Relaxed crystal structures

Cs2ThCl4F2 (C2/m), relaxed in r2SCAN+rVV10:
{"group": "C2/m", "cell": {"a": 12.019, "b": 7.745, "c": 5.853, "beta": 100.3}, "sites": [["Cs", "4i", 0.3356, 0, 0.6786], ["Th", "2a", 0, 0, 0], ["Cl", "8j", 0.1036, 0.2556, 0.7935], ["F", "4i", 0.1416, 0, 0.284]]}

Ca2ThF6 (P63/mmc), relaxed in r2SCAN+rVV10:
{"group": "P6_3/mmc", "cell": {"a": 3.849, "c": 20.138}, "sites": [["Th", "2b", 0, 0, 0.25], ["Ca", "4f", "1/3", "2/3", 0.0775], ["F", "4f", "1/3", "2/3", 0.189], ["F", "4e", 0, 0, 0.1204], ["F", "4f", "1/3", "2/3", 0.961]]}

Na6SrTh6F30 (R-3), relaxed in r2SCAN+rVV10:
{"group": "R-3", "cell": {"a": 14.593, "c": 9.793}, "sites": [["Th", "18f", 0.1871, 0.0409, 0.1834], ["Na", "18f", 0.0767, 0.3008, 0.4982], ["Sr", "3b", 0, 0, 0.5], ["F", "18f", 0.3686, 0.1053, 0.1218], ["F", "18f", 0.1937, 0.0563, 0.418], ["F", "18f", 0.2654, 0.3581, 0.403], ["F", "18f", 0.2305, 0.1209, -0.038], ["F", "18f", 0.2431, 0.548, 0.3918]]}

Ca2ThBrF5 (R-3m), relaxed in r2SCAN+rVV10:
{"group": "R-3m", "cell": {"a": 3.844, "c": 70.832}, "sites": [["Th", "6c", 0, 0, 0.2182], ["Ca", "6c", 0, 0, 0.3553], ["Ca", "6c", 0, 0, 0.066], ["Br", "6c", 0, 0, 0.1443], ["F", "6c", 0, 0, 0.3223], ["F", "6c", 0, 0, 0.0329], ["F", "6c", 0, 0, 0.3884], ["F", "6c", 0, 0, 0.2554], ["F", "6c", 0, 0, 0.098]]}

Ca3Th3F16 (P321), relaxed in r2SCAN+rVV10:
{"group": "P321", "cell": {"a": 6.942, "c": 7.051}, "sites": [["Th", "3e", 0.6805, 0, 0], ["Ca", "3f", 0.3466, 0, 0.5], ["F", "6g", 0.4049, 0.0655, 0.8347], ["F", "6g", 0.7147, 0.9629, 0.6796], ["F", "2d", "1/3", "2/3", 0.9051], ["F", "2d", "1/3", "2/3", 0.482]]}

Ca6BeTh6F30 (R-3), relaxed in r2SCAN+rVV10:
{"group": "R-3", "cell": {"a": 14.565, "c": 9.642}, "sites": [["Th", "18f", 0.1772, 0.0487, 0.1721], ["Ca", "18f", 0.079, 0.3049, 0.4967], ["Be", "3a", 0, 0, 0], ["F", "18f", 0.3529, 0.0981, 0.0842], ["F", "18f", 0.1954, 0.0557, 0.4156], ["F", "18f", 0.2617, 0.3517, 0.4078], ["F", "18f", 0.2493, 0.1798, -0.0061], ["F", "18f", 0.2126, 0.4976, 0.4139]]}

Sr3Th3F16 (P31m), relaxed in r2SCAN+rVV10:
{"group": "P31m", "cell": {"a": 7.108, "c": 7.211}, "sites": [["Sr", "3c", 0.3473, 0, 0], ["Th", "3c", 0.6967, 0, 0.4848], ["F", "2b", "1/3", "2/3", 0.0785], ["F", "2b", "1/3", "2/3", 0.5336], ["F", "3c", 0.2366, 0, 0.6728], ["F", "3c", 0.3643, 0, 0.3543], ["F", "3c", 0.6158, 0, 0.7971], ["F", "3c", 0.7367, 0, 0.1653]]}

K6BaTh6F30 (R-3), relaxed in r2SCAN:
{"group": "R-3", "cell": {"a": 15.329, "c": 10.353}, "sites": [["Th", "18f", 0.1871, 0.0524, 0.175], ["K", "18f", 0.0827, 0.3135, 0.4937], ["Ba", "3b", 0, 0, 0.5], ["F", "18f", 0.3555, 0.1154, 0.0883], ["F", "18f", 0.1809, 0.0532, 0.3986], ["F", "18f", 0.2763, 0.3743, 0.427], ["F", "18f", 0.2162, 0.1717, 0.0088], ["F", "18f", 0.2424, 0.5398, 0.4228]]}

Sr6MgTh6F30 (R-3), relaxed in r2SCAN+rVV10:
{"group": "R-3", "cell": {"a": 14.925, "c": 10.049}, "sites": [["Th", "18f", 0.181, 0.0494, 0.1755], ["Sr", "18f", 0.0848, 0.3116, 0.5004], ["Mg", "3a", 0, 0, 0], ["F", "18f", 0.3529, 0.103, 0.0886], ["F", "18f", 0.1937, 0.0531, 0.4057], ["F", "18f", 0.2645, 0.355, 0.4125], ["F", "18f", 0.2463, 0.1822, -0.0036], ["F", "18f", 0.213, 0.4987, 0.417]]}

Na6Th7GeF30 (R-3), relaxed in r2SCAN:
{"group": "R-3", "cell": {"a": 14.647, "c": 9.787}, "sites": [["Th", "18f", 0.1866, 0.0432, 0.1777], ["Th", "3b", 0, 0, 0.5], ["Na", "18f", 0.0694, 0.2978, 0.5062], ["Ge", "3a", 0, 0, 0], ["F", "18f", 0.3707, 0.107, 0.1137], ["F", "18f", 0.181, 0.0537, 0.4312], ["F", "18f", 0.2749, 0.3655, 0.394], ["F", "18f", 0.2488, 0.144, -0.0361], ["F", "18f", 0.2467, 0.5489, 0.3752]]}

Sr6BeTh6F30 (R-3), relaxed in r2SCAN+rVV10:
{"group": "R-3", "cell": {"a": 14.82, "c": 9.977}, "sites": [["Th", "18f", 0.1759, 0.0491, 0.1682], ["Sr", "18f", 0.0816, 0.3078, 0.4992], ["Be", "3a", 0, 0, 0], ["F", "18f", 0.3523, 0.1029, 0.0885], ["F", "18f", 0.1909, 0.0532, 0.4021], ["F", "18f", 0.2632, 0.3555, 0.4144], ["F", "18f", 0.2447, 0.1825, -0.002], ["F", "18f", 0.2139, 0.5002, 0.4197]]}

Na3Ba2Th3F18 (Im-3m), relaxed in r2SCAN:
{"group": "Im-3m", "cell": {"a": 11.645}, "sites": [["Th", "12e", 0.2746, 0, 0], ["Na", "12d", 0.25, 0, 0.5], ["Ba", "8c", 0.25, 0.25, 0.25], ["F", "24h", 0, 0.1865, 0.1865], ["F", "48k", 0.1179, 0.1179, 0.3812]]}

Na3Ca2Th3F18 (Im-3m), relaxed in r2SCAN+rVV10:
{"group": "Im-3m", "cell": {"a": 11.263}, "sites": [["Th", "12e", 0.2765, 0, 0], ["Na", "12d", 0.25, 0, 0.5], ["Ca", "8c", 0.25, 0.25, 0.25], ["F", "24h", 0, 0.1887, 0.1887], ["F", "48k", 0.1269, 0.1269, 0.3772]]}

Na3Ca2Th3F18 (I-43m), relaxed in r2SCAN+rVV10:
{"group": "I-43m", "cell": {"a": 11.291}, "sites": [["Na", "12d", 0.25, 0.5, 0], ["Ca", "8c", 0.2349, 0.2349, 0.2349], ["Th", "12e", 0.2756, 0, 0], ["F", "24g", 0.1098, 0.1098, 0.4027], ["F", "24g", 0.136, 0.136, 0.6491], ["F", "24g", 0.1927, 0.1927, 0.0292]]}

Na3Sr2Th3F18 (I-43m), relaxed in r2SCAN:
{"group": "I-43m", "cell": {"a": 11.482}, "sites": [["Na", "12d", 0.25, 0.5, 0], ["Sr", "8c", 0.2383, 0.2383, 0.2383], ["Th", "12e", 0.275, 0, 0], ["F", "24g", 0.1154, 0.1154, 0.3909], ["F", "24g", 0.1274, 0.1274, 0.6351], ["F", "24g", 0.1882, 0.1882, 0.0179]]}

Na3Ba2Th3F18 (Im-3m), relaxed in r2SCAN+rVV10:
{"group": "Im-3m", "cell": {"a": 11.565}, "sites": [["Th", "12e", 0.2759, 0, 0], ["Na", "12d", 0.25, 0, 0.5], ["Ba", "8c", 0.25, 0.25, 0.25], ["F", "24h", 0, 0.188, 0.188], ["F", "48k", 0.1184, 0.1184, 0.3829]]}

Na3Ba2Th3F18 (Cm), relaxed in r2SCAN+rVV10:
{"group": "Cm", "cell": {"a": 16.284, "b": 11.713, "c": 9.216, "beta": 115.78}, "sites": [["Th", "2a", 0.204, 0, 0.272], ["Th", "2a", 0.7984, 0, 0.7273], ["Th", "2a", 0.068, 0, 0.7456], ["Th", "2a", 0.9248, 0, 0.2598], ["Th", "4b", -0.0033, 0.2793, -0.0105], ["Ba", "4b", 0.2491, 0.2506, -0.0023], ["Ba", "4b", 0.1163, 0.2537, 0.4748], ["Na", "4b", 0.8784, 0.2761, 0.4918], ["Na", "2a", 0.4423, 0, 0.2717], ["Na", "2a", 0.5419, 0, 0.6987], ["Na", "2a", 0.3156, 0, 0.7421], ["Na", "2a", 0.6843, 0, 0.2428], ["F", "2a", 0.1892, 0, 0.0011], ["F", "2a", 0.809, 0, -0.0013], ["F", "2a", 0.0879, 0, 0.3678], ["F", "2a", 0.9105, 0, 0.6374], ["F", "4b", 0.1348, 0.1842, 0.1823], ["F", "4b", 0.8547, 0.1844, 0.8325], ["F", "4b", 0.0608, 0.1866, 0.8293], ["F", "4b", 0.9519, 0.1843, 0.1827], ["F", "4b", 0.3122, 0.1175, 0.2551], ["F", "4b", 0.6822, 0.1148, 0.7328], ["F", "4b", 0.2577, 0.1159, 0.4941], ["F", "4b", 0.7492, 0.1148, 0.5035], ["F", "4b", 0.1815, 0.114, 0.7311], ["F", "4b", 0.8154, 0.119, 0.2635], ["F", "4b", -0.0062, 0.1138, 0.502], ["F", "4b", 0.1181, 0.3822, -0.001], ["F", "4b", 0.8789, 0.3834, -0.0075], ["F", "4b", 0.0549, 0.3852, 0.2214], ["F", "4b", 0.9383, 0.3743, 0.7535], ["F", "4b", 0.9943, 0.374, 0.4877]]}
